Relaxed structures: F-43m ZnS(100) on I41/a AgTcO4(001)

2 cells of ZnS(100) on 1 of AgTcO4(001), with [001] along [100]; the film is strained by −2.7% and −2.7% in the plane and +3.3% along its normal. The learned potential PET-MAD placed the film on the substrate, for up to three pairs of terminations. DFT then relaxed up to 6 Å on each side of the interface, with the rest of the substrate held and the rest of the film rigid, and the same atoms of each slab alone.

The interface (8 Ag, 32 O, 14 S, 8 Tc and 14 Zn atoms), relaxed in r2SCAN+rVV10:
76
Lattice="5.2266 0 0 0 5.2266 0 0 0 56" pbc="T T F"
O 3.758 0.839 7.423
O 1.46 4.388 7.423
Tc 2.61 5.226 8.372
Ag 5.222 2.612 8.505
O 1.785 1.201 9.318
O 3.436 4.027 9.322
O 4.447 1.225 10.411
O 0.774 4.006 10.405
Ag 2.609 2.612 11.287
Tc 5.226 0.001 11.351
O 1.219 0.755 12.309
O 4.009 4.471 12.311
O 4 1.883 13.296
O 1.227 3.343 13.296
Ag 2.613 0 14.263
Tc 0 2.613 14.263
O 0.73 1.387 15.229
O 4.497 3.84 15.229
O 3.343 1.387 16.158
O 1.883 3.84 16.158
Ag 0 0 17.124
Tc 2.613 2.613 17.124
O 1.387 1.883 18.09
O 3.84 3.343 18.09
O 3.84 0.73 19.019
O 1.387 4.497 19.019
Tc 2.613 0 19.986
Ag 0 2.613 19.986
O 1.883 1.227 20.952
O 3.343 4 20.952
O 4.497 1.227 21.881
O 0.73 4 21.881
Tc 0 0 22.847
Ag 2.613 2.613 22.847
O 1.227 0.73 23.813
O 4 4.497 23.813
O 4 1.874 24.796
O 1.229 3.349 24.801
Ag 2.612 5.221 25.748
Tc 0 2.609 25.765
O 0.743 1.384 26.729
O 4.482 3.831 26.733
O 3.375 1.363 27.681
O 1.852 3.842 27.699
Tc 2.615 2.597 28.611
Ag 5.223 5.212 28.887
O 1.378 1.81 29.551
O 3.861 3.37 29.552
Zn 0.007 2.59 31.025
S 3.816 1.055 31.631
S 1.428 4.12 31.634
Zn 2.621 2.587 32.95
Zn 0.008 5.202 33.096
S 1.328 1.316 34.43
S 3.916 3.859 34.429
Zn 0.008 2.587 35.815
Zn 2.622 5.2 35.793
S 3.928 1.28 37.198
S 1.315 3.894 37.198
Zn 2.622 2.587 38.584
Zn 0.008 5.2 38.584
S 1.315 1.28 39.97
S 3.928 3.894 39.97
Zn 0.008 2.587 41.357
Zn 2.622 5.2 41.357
S 3.928 1.28 42.743
S 1.315 3.894 42.743
Zn 2.621 2.587 44.108
Zn 0.008 5.2 44.129
S 1.325 1.292 45.509
S 3.917 3.882 45.51
Zn 0.005 2.584 46.903
Zn 2.619 5.198 46.901
S 4.102 1.101 48.336
S 1.14 4.065 48.334
Zn 2.622 2.583 48.569

The strained slab of F-43m ZnS(100) alone (14 S and 14 Zn atoms), relaxed in r2SCAN+rVV10:
28
Lattice="5.2266 0 0 0 5.2266 0 0 0 30.24" pbc="T T F"
Zn 0.01 2.587 6.52
S 3.755 1.105 6.756
S 1.491 4.069 6.753
Zn 2.62 2.587 8.184
Zn 0.008 5.199 8.186
S 1.305 1.29 9.582
S 3.94 3.88 9.582
Zn 0.008 2.585 10.976
Zn 2.623 5.198 10.955
S 3.929 1.278 12.349
S 1.316 3.892 12.349
Zn 2.623 2.585 13.735
Zn 0.01 5.198 13.735
S 1.316 1.278 15.121
S 3.929 3.892 15.121
Zn 0.01 2.585 16.508
Zn 2.623 5.198 16.508
S 3.929 1.278 17.894
S 1.316 3.892 17.894
Zn 2.622 2.585 19.259
Zn 0.009 5.198 19.28
S 1.327 1.29 20.66
S 3.918 3.88 20.661
Zn 0.006 2.582 22.054
Zn 2.62 5.196 22.052
S 4.104 1.099 23.488
S 1.142 4.063 23.485
Zn 2.623 2.58 23.72

The interface (8 Ag, 32 O, 14 S, 8 Tc and 14 Zn atoms), relaxed in r2SCAN+rVV10:
76
Lattice="5.2266 0 0 0 5.2266 0 0 0 56" pbc="T T F"
O 1.46 4.388 6.65
O 3.758 0.839 6.651
Tc 2.61 5.226 7.599
Ag 5.222 2.612 7.732
O 1.785 1.201 8.545
O 3.436 4.027 8.549
O 4.447 1.225 9.638
O 0.774 4.006 9.632
Ag 2.609 2.612 10.515
Tc 5.226 0.001 10.578
O 1.219 0.755 11.536
O 4.009 4.471 11.538
O 4 1.883 12.524
O 1.227 3.343 12.524
Ag 2.613 0 13.49
Tc 0 2.613 13.49
O 0.73 1.387 14.456
O 4.497 3.84 14.456
O 3.343 1.387 15.385
O 1.883 3.84 15.385
Ag 0 0 16.351
Tc 2.613 2.613 16.351
O 1.387 1.883 17.317
O 3.84 3.343 17.317
O 3.84 0.73 18.247
O 1.387 4.497 18.247
Tc 2.613 0 19.213
Ag 0 2.613 19.213
O 1.883 1.227 20.179
O 3.343 4 20.179
O 4.497 1.227 21.108
O 0.73 4 21.108
Tc 0 0 22.074
Ag 2.613 2.613 22.074
O 1.227 0.73 23.04
O 4 4.497 23.04
O 3.943 1.882 23.988
O 1.27 3.357 23.994
Tc 5.198 2.653 24.897
Ag 2.58 0.022 25.091
O 4.489 3.925 25.825
O 0.621 1.436 25.923
O 2.112 3.503 27.444
O 2.665 0.895 27.64
Ag 0.367 5.034 27.694
O 4.6 2.823 28.283
Tc 2.969 2.389 28.425
S 4.708 0.35 29.872
O 2.363 2.663 30.118
Zn 0.983 1.459 31.144
Zn 3.626 4.085 31.189
S 2.275 0.152 32.547
S 4.929 2.784 32.555
Zn 3.599 1.467 33.908
Zn 0.974 4.101 33.952
S 4.894 0.177 35.328
S 2.295 2.777 35.311
Zn 0.982 1.476 36.7
Zn 3.595 4.09 36.7
S 2.289 0.17 38.086
S 4.902 2.783 38.086
Zn 3.595 1.476 39.472
Zn 0.982 4.09 39.472
S 4.902 0.17 40.859
S 2.289 2.783 40.859
Zn 0.982 1.476 42.245
Zn 3.595 4.09 42.245
S 2.289 0.17 43.642
S 4.902 2.784 43.617
Zn 3.609 1.494 45.014
Zn 0.964 4.076 45.014
S 4.901 0.172 46.409
S 2.29 2.787 46.409
Zn 1.282 1.183 47.726
Zn 3.296 4.394 47.732
S 2.284 0.173 49.356

The strained slab of F-43m ZnS(100) alone (14 S and 14 Zn atoms), relaxed in r2SCAN+rVV10:
28
Lattice="5.2266 0 0 0 5.2266 0 0 0 33.6" pbc="T T F"
S 4.899 0.18 6.898
Zn 0.679 1.172 8.54
Zn 3.906 4.399 8.538
S 2.291 0.172 9.866
S 4.904 2.787 9.866
Zn 3.58 1.496 11.261
Zn 1 4.077 11.262
S 4.903 0.173 12.633
S 2.29 2.786 12.654
Zn 0.983 1.479 14.027
Zn 3.596 4.093 14.027
S 2.289 0.173 15.413
S 4.903 2.786 15.413
Zn 3.596 1.479 16.799
Zn 0.983 4.093 16.799
S 4.903 0.173 18.186
S 2.289 2.786 18.186
Zn 0.983 1.479 19.572
Zn 3.596 4.093 19.572
S 4.903 2.786 20.944
S 2.29 0.173 20.968
Zn 3.609 1.497 22.341
Zn 0.965 4.079 22.341
S 4.902 0.175 23.735
S 2.291 2.79 23.736
Zn 1.282 1.186 25.053
Zn 3.297 4.397 25.058
S 2.284 0.176 26.683
